Relaxed structures: Sc3InO

In Sc3InO, every In atom was replaced by Tl or Bi. Each began in the structure of Sc3InO, and the atoms and the lattice relaxed within its symmetry.

Sc3InO (Pm-3m), relaxed in MS1 (VASP):
{"group": "Pm-3m", "cell": {"a": 4.463}, "sites": [["In", "1a", 0, 0, 0], ["O", "1b", 0.5, 0.5, 0.5], ["Sc", "3c", 0, 0.5, 0.5]]}

Sc3InO (Pm-3m), relaxed in HSE06 (VASP):
{"group": "Pm-3m", "cell": {"a": 4.435}, "sites": [["In", "1a", 0, 0, 0], ["O", "1b", 0.5, 0.5, 0.5], ["Sc", "3c", 0, 0.5, 0.5]]}

Sc3InO (Pm-3m), relaxed in vdW-DF2 (SIESTA):
{"group": "Pm-3m", "cell": {"a": 4.537}, "sites": [["In", "1a", 0, 0, 0], ["O", "1b", 0.5, 0.5, 0.5], ["Sc", "3c", 0, 0.5, 0.5]]}

Sc3TlO (Pm-3m), relaxed in PBEsol (VASP):
{"group": "Pm-3m", "cell": {"a": 4.401}, "sites": [["O", "1b", 0.5, 0.5, 0.5], ["Sc", "3c", 0, 0.5, 0.5], ["Tl", "1a", 0, 0, 0]]}

Sc3TlO (Pm-3m), relaxed in LAK (VASP):
{"group": "Pm-3m", "cell": {"a": 4.502}, "sites": [["O", "1b", 0.5, 0.5, 0.5], ["Sc", "3c", 0, 0.5, 0.5], ["Tl", "1a", 0, 0, 0]]}

Sc3TlO (Pm-3m), relaxed in MS1 (VASP):
{"group": "Pm-3m", "cell": {"a": 4.461}, "sites": [["O", "1b", 0.5, 0.5, 0.5], ["Sc", "3c", 0, 0.5, 0.5], ["Tl", "1a", 0, 0, 0]]}

Sc3TlO (Pm-3m), relaxed in HSE06 (VASP):
{"group": "Pm-3m", "cell": {"a": 4.437}, "sites": [["O", "1b", 0.5, 0.5, 0.5], ["Sc", "3c", 0, 0.5, 0.5], ["Tl", "1a", 0, 0, 0]]}

Sc3BiO (Pm-3m), unstable to distortion according to a learned potential, relaxed in PBEsol (VASP):
{"group": "Pm-3m", "cell": {"a": 4.448}, "sites": [["Bi", "1a", 0, 0, 0], ["O", "1b", 0.5, 0.5, 0.5], ["Sc", "3c", 0, 0.5, 0.5]]}

Sc3BiO (Pm-3m), unstable to distortion according to a learned potential, relaxed in LDA (GPAW):
{"group": "Pm-3m", "cell": {"a": 4.387}, "sites": [["Bi", "1a", 0, 0, 0], ["O", "1b", 0.5, 0.5, 0.5], ["Sc", "3c", 0, 0.5, 0.5]]}

Sc3BiO (Pm-3m), unstable to distortion according to a learned potential, relaxed in LAK (VASP):
{"group": "Pm-3m", "cell": {"a": 4.553}, "sites": [["Bi", "1a", 0, 0, 0], ["O", "1b", 0.5, 0.5, 0.5], ["Sc", "3c", 0, 0.5, 0.5]]}

Sc3BiO (Pm-3m), unstable to distortion according to a learned potential, relaxed in MS1 (VASP):
{"group": "Pm-3m", "cell": {"a": 4.517}, "sites": [["Bi", "1a", 0, 0, 0], ["O", "1b", 0.5, 0.5, 0.5], ["Sc", "3c", 0, 0.5, 0.5]]}

Sc3BiO (Pm-3m), unstable to distortion according to a learned potential, relaxed in HSE06 (VASP):
{"group": "Pm-3m", "cell": {"a": 4.485}, "sites": [["Bi", "1a", 0, 0, 0], ["O", "1b", 0.5, 0.5, 0.5], ["Sc", "3c", 0, 0.5, 0.5]]}

Sc3BiO (Pm-3m), unstable to distortion according to a learned potential, relaxed in vdW-DF2 (SIESTA):
{"group": "Pm-3m", "cell": {"a": 4.611}, "sites": [["Bi", "1a", 0, 0, 0], ["O", "1b", 0.5, 0.5, 0.5], ["Sc", "3c", 0, 0.5, 0.5]]}

Sc3BiO (Pm-3m), held on the lattice of Sc3InO, relaxed in r2SCAN (VASP):
{"group": "Pm-3m", "cell": {"a": 4.443}, "sites": [["Bi", "1a", 0, 0, 0], ["O", "1b", 0.5, 0.5, 0.5], ["Sc", "3c", 0, 0.5, 0.5]]}

Sc3BiO (Pm-3m), held on the lattice of Sc3InO, relaxed in PBEsol (VASP):
{"group": "Pm-3m", "cell": {"a": 4.397}, "sites": [["Bi", "1a", 0, 0, 0], ["O", "1b", 0.5, 0.5, 0.5], ["Sc", "3c", 0, 0.5, 0.5]]}

Sc3BiO (Pm-3m), held on the lattice of Sc3InO, relaxed in LDA (GPAW):
{"group": "Pm-3m", "cell": {"a": 4.336}, "sites": [["Bi", "1a", 0, 0, 0], ["O", "1b", 0.5, 0.5, 0.5], ["Sc", "3c", 0, 0.5, 0.5]]}

Sc3BiO (Pm-3m), held on the lattice of Sc3InO, relaxed in LAK (VASP):
{"group": "Pm-3m", "cell": {"a": 4.504}, "sites": [["Bi", "1a", 0, 0, 0], ["O", "1b", 0.5, 0.5, 0.5], ["Sc", "3c", 0, 0.5, 0.5]]}

Sc3BiO (Pm-3m), held on the lattice of Sc3InO, relaxed in MS1 (VASP):
{"group": "Pm-3m", "cell": {"a": 4.463}, "sites": [["Bi", "1a", 0, 0, 0], ["O", "1b", 0.5, 0.5, 0.5], ["Sc", "3c", 0, 0.5, 0.5]]}

Sc3BiO (Pm-3m), held on the lattice of Sc3InO, relaxed in HSE06 (VASP):
{"group": "Pm-3m", "cell": {"a": 4.435}, "sites": [["Bi", "1a", 0, 0, 0], ["O", "1b", 0.5, 0.5, 0.5], ["Sc", "3c", 0, 0.5, 0.5]]}
